Relaxed structures from a DFT study of these cases:
- the reaction HfCl* + 3 F* → Hf vacancy + HfF3Cl(g) at a top Hf atom (originally bonded to 5 F and 1 O) on amorphous HfO2 with 6.7 F per nm²
- the reaction Hf* + F* + HCl(g) → HfCl* + HF(g) at a top Hf atom (originally bonded to 5 F and 1 O) on amorphous HfO2 with 6.7 F per nm²
- the reaction Hf* + 4 F* → Hf vacancy + HfF4(g) at a top Hf atom (originally bonded to 5 F and 1 O) on amorphous HfO2 with 6.7 F per nm²
- a top Hf atom (originally bonded to 5 F and 1 O) carrying 1 Cl (the surface has 1 F fewer) on amorphous HfO2 with 6.7 F per nm²
- the reaction Hf* + 4 F* + SiCl4(g) → Hf vacancy + HfF3Cl(g) + SiFCl3(g) at a top Hf atom (originally bonded to 5 F and 1 O) on amorphous HfO2 with 6.7 F per nm²
- the reaction Hf* + F* + SiCl4(g) → HfCl* + SiFCl3(g) at a top Hf atom (originally bonded to 5 F and 1 O) on amorphous HfO2 with 6.7 F per nm²
- the reaction Hf* + 4 F* + HCl(g) → Hf vacancy + HfF3Cl(g) + HF(g) at a top Hf atom (originally bonded to 5 F and 1 O) on amorphous HfO2 with 6.7 F per nm²

They can include metastable forms and reference structures, such as a clean host or a free molecule. Learned potentials proposed many of the starting structures, and made any amorphous part.

A slab (F4H6Hf27O55), relaxed in r2SCAN+rVV10 with the first 49 atoms held:
92
Lattice="11.0452 0 0 -0.3012 10.8186 0 0 0 32.5" pbc="T T F"
H 3.936 6.808 6
O 4.147 7.473 6.655
H 0.503 1.544 7.021
H 2.618 3.776 7.005
O 1.034 0.885 7.479
O 1.971 3.436 7.627
H 6.892 8.544 7.691
O 1.544 9.102 7.869
O 9.528 8.735 8.066
Hf 3.057 7.979 8.209
H 4.377 10.627 8.22
O 2.018 6.307 8.3
O 4.565 9.685 8.312
O 6.901 8.257 8.61
Hf -0.088 9.996 8.559
O 10.165 4.413 8.75
Hf 2.333 1.742 8.914
O 4.261 1.958 8.916
Hf 1.026 4.792 8.981
H 6.879 6.044 8.958
O 9.872 0.572 9.287
O 6.962 5.309 9.578
O 7.571 2.533 9.751
Hf 8.725 8.243 9.782
O 1.72 0.124 9.932
Hf 5.617 9.168 10.042
O 1.548 3.061 10.13
Hf 8.717 4.309 10.109
O 3.958 7.954 10.117
Hf 5.618 2.347 10.356
O 9.403 6.454 10.389
O 10.53 9.066 10.431
O 5.564 0.263 10.567
Hf 8.797 1.012 10.78
O 7.66 9.826 10.836
O 0.983 5.385 10.872
O 5.046 4.194 10.951
O 6.887 7.56 10.973
O 9.74 2.813 11.216
Hf 6.206 5.764 11.69
O 1.466 8.172 11.661
Hf 0.733 10.249 11.7
Hf -0.152 6.857 11.828
Hf 0.517 3.438 11.92
O 7.726 4.499 11.956
O 4.279 2.079 12.061
O 6.846 1.814 12.203
Hf 3.387 7.977 12.179
O 5.192 9.052 12.168
O 9.803 0.142 12.338
O 0.857 1.402 12.282
O 4.19 6.151 12.251
O 10.332 5.031 12.627
O 2.784 10.208 12.583
Hf 5.119 0.326 12.66
Hf 7.384 8.725 12.742
Hf 4.014 4.132 12.772
O 9.387 8.043 12.818
O 2.177 3.427 13.068
O 6.716 6.883 13.422
Hf 7.415 3.15 13.618
O 6.628 10.453 13.557
O 5.739 4.249 13.659
O 0.376 9.864 13.658
O 0.412 6.831 13.942
Hf 10.757 1.06 13.992
O -0.035 3.151 14.204
O 3.069 8.1 14.201
O 8.847 1.769 14.325
O 3.085 5.13 14.537
Hf 10.331 5.132 14.626
Hf 2.143 10.028 14.654
O 4.34 0.107 14.76
O 8.316 4.739 14.765
Hf 10.195 8.561 14.781
O 7.907 8.687 14.88
O 1.578 1.12 15.041
O 6.549 1.931 15.142
Hf 1.967 3.364 15.07
Hf 7.922 0.16 15.158
Hf 7.538 6.615 15.221
Hf 2.113 6.695 15.35
O 9.609 10.488 15.369
O 9.52 6.807 15.656
O 3.689 2.793 15.834
O 1.02 8.661 15.757
O 0.887 4.945 15.877
Hf 4.933 1.377 16.159
F 6.367 6.46 16.695
F 6.411 10.762 16.731
F 2.932 6.874 17.055
F 4.486 0.881 17.956

A slab (F4H6Hf27O55), relaxed in r2SCAN+rVV10 with the first 49 atoms held:
92
Lattice="11.0452 0 0 -0.3012 10.8186 0 0 0 32.5" pbc="T T F"
H 3.936 6.808 6
O 4.147 7.473 6.655
H 0.503 1.544 7.021
H 2.618 3.776 7.005
O 1.034 0.885 7.479
O 1.971 3.436 7.627
H 6.892 8.544 7.691
O 1.544 9.102 7.869
O 9.528 8.735 8.066
Hf 3.057 7.979 8.209
H 4.377 10.627 8.22
O 2.018 6.307 8.3
O 4.565 9.685 8.312
O 6.901 8.257 8.61
Hf -0.088 9.996 8.559
O 10.165 4.413 8.75
Hf 2.333 1.742 8.914
O 4.261 1.958 8.916
Hf 1.026 4.792 8.981
H 6.879 6.044 8.958
O 9.872 0.572 9.287
O 6.962 5.309 9.578
O 7.571 2.533 9.751
Hf 8.725 8.243 9.782
O 1.72 0.124 9.932
Hf 5.617 9.168 10.042
O 1.548 3.061 10.13
Hf 8.717 4.309 10.109
O 3.958 7.954 10.117
Hf 5.618 2.347 10.356
O 9.403 6.454 10.389
O 10.53 9.066 10.431
O 5.564 0.263 10.567
Hf 8.797 1.012 10.78
O 7.66 9.826 10.836
O 0.983 5.385 10.872
O 5.046 4.194 10.951
O 6.887 7.56 10.973
O 9.74 2.813 11.216
Hf 6.206 5.764 11.69
O 1.466 8.172 11.661
Hf 0.733 10.249 11.7
Hf -0.152 6.857 11.828
Hf 0.517 3.438 11.92
O 7.726 4.499 11.956
O 4.279 2.079 12.061
O 6.846 1.814 12.203
Hf 3.387 7.977 12.179
O 5.192 9.052 12.168
O 0.848 1.417 12.316
O 9.754 0.198 12.392
O 4.235 6.135 12.351
O 2.766 10.176 12.519
Hf 5.067 0.299 12.628
O 10.306 5.014 12.631
O 9.383 8.066 12.833
Hf 7.377 8.738 12.753
Hf 4.086 4.002 12.94
O 2.103 3.69 13.085
O 6.77 6.873 13.413
Hf 7.56 3.239 13.463
O 6.62 10.474 13.581
O 5.918 4.243 13.709
O 0.378 9.889 13.69
O 0.441 6.805 13.929
Hf 10.719 1.055 14.038
O 3.038 8.09 14.212
O -0.061 3.112 14.271
O 8.638 1.731 14.471
O 4.393 0.005 14.567
Hf 10.381 5.134 14.639
O 4.023 2.66 14.676
O 8.373 4.712 14.789
O 3.22 5.089 14.751
Hf 10.213 8.561 14.801
Hf 2.15 9.969 14.751
O 7.853 8.676 14.94
O 1.605 1.154 14.989
Hf 2.019 3.294 15.11
Hf 7.854 0.064 15.242
Hf 7.553 6.571 15.218
Hf 2.161 6.64 15.388
O 9.595 10.475 15.416
O 9.525 6.799 15.648
O 0.967 8.603 15.781
O 0.924 4.925 15.875
Hf 4.443 1.317 16.019
O 6.384 0.987 16.249
F 6.395 6.432 16.711
F 2.915 10.617 16.703
F 2.964 2.584 16.931
F 2.939 6.95 17.096

A slab (F4H6Hf27O55), relaxed in r2SCAN+rVV10 with the first 49 atoms held:
92
Lattice="11.0452 0 0 -0.3012 10.8186 0 0 0 32.5" pbc="T T F"
H 3.936 6.808 6
O 4.147 7.473 6.655
H 0.503 1.544 7.021
H 2.618 3.776 7.005
O 1.034 0.885 7.479
O 1.971 3.436 7.627
H 6.892 8.544 7.691
O 1.544 9.102 7.869
O 9.528 8.735 8.066
Hf 3.057 7.979 8.209
H 4.377 10.627 8.22
O 2.018 6.307 8.3
O 4.565 9.685 8.312
O 6.901 8.257 8.61
Hf -0.088 9.996 8.559
O 10.165 4.413 8.75
Hf 2.333 1.742 8.914
O 4.261 1.958 8.916
Hf 1.026 4.792 8.981
H 6.879 6.044 8.958
O 9.872 0.572 9.287
O 6.962 5.309 9.578
O 7.571 2.533 9.751
Hf 8.725 8.243 9.782
O 1.72 0.124 9.932
Hf 5.617 9.168 10.042
O 1.548 3.061 10.13
Hf 8.717 4.309 10.109
O 3.958 7.954 10.117
Hf 5.618 2.347 10.356
O 9.403 6.454 10.389
O 10.53 9.066 10.431
O 5.564 0.263 10.567
Hf 8.797 1.012 10.78
O 7.66 9.826 10.836
O 0.983 5.385 10.872
O 5.046 4.194 10.951
O 6.887 7.56 10.973
O 9.74 2.813 11.216
Hf 6.206 5.764 11.69
O 1.466 8.172 11.661
Hf 0.733 10.249 11.7
Hf -0.152 6.857 11.828
Hf 0.517 3.438 11.92
O 7.726 4.499 11.956
O 4.279 2.079 12.061
O 6.846 1.814 12.203
Hf 3.387 7.977 12.179
O 5.192 9.052 12.168
O 9.921 0.162 12.282
O 0.96 1.443 12.34
O 4.2 6.143 12.313
Hf 5.124 0.313 12.639
O 10.325 5.037 12.642
O 2.797 10.205 12.581
Hf 7.392 8.722 12.747
O 9.404 8.07 12.827
Hf 4.104 4.055 12.906
O 2.124 3.736 13.044
O 6.75 6.899 13.42
O 6.662 10.469 13.547
Hf 7.502 3.181 13.569
O 5.882 4.361 13.653
O 0.408 9.893 13.679
Hf 10.808 1.06 14.002
O 0.432 6.846 13.958
O 0.003 3.148 14.219
O 3.058 8.111 14.212
O 8.891 1.74 14.261
Hf 10.364 5.16 14.641
O 4.404 0.024 14.75
O 3.166 5.171 14.701
Hf 2.179 10.012 14.662
O 8.369 4.738 14.79
Hf 10.213 8.573 14.793
O 3.921 2.777 14.859
O 7.914 8.697 14.895
Hf 1.974 3.379 14.997
O 1.641 1.166 15.107
O 6.653 2.007 15.132
Hf 7.932 0.176 15.157
Hf 7.553 6.604 15.216
Hf 2.136 6.701 15.397
O 9.618 10.502 15.376
O 9.534 6.823 15.665
O 1.022 8.696 15.776
Hf 4.941 1.517 15.921
O 0.908 4.941 15.886
F 6.576 0.027 16.663
F 6.379 6.45 16.69
F 2.897 6.957 17.125
F 4.231 1.748 17.693
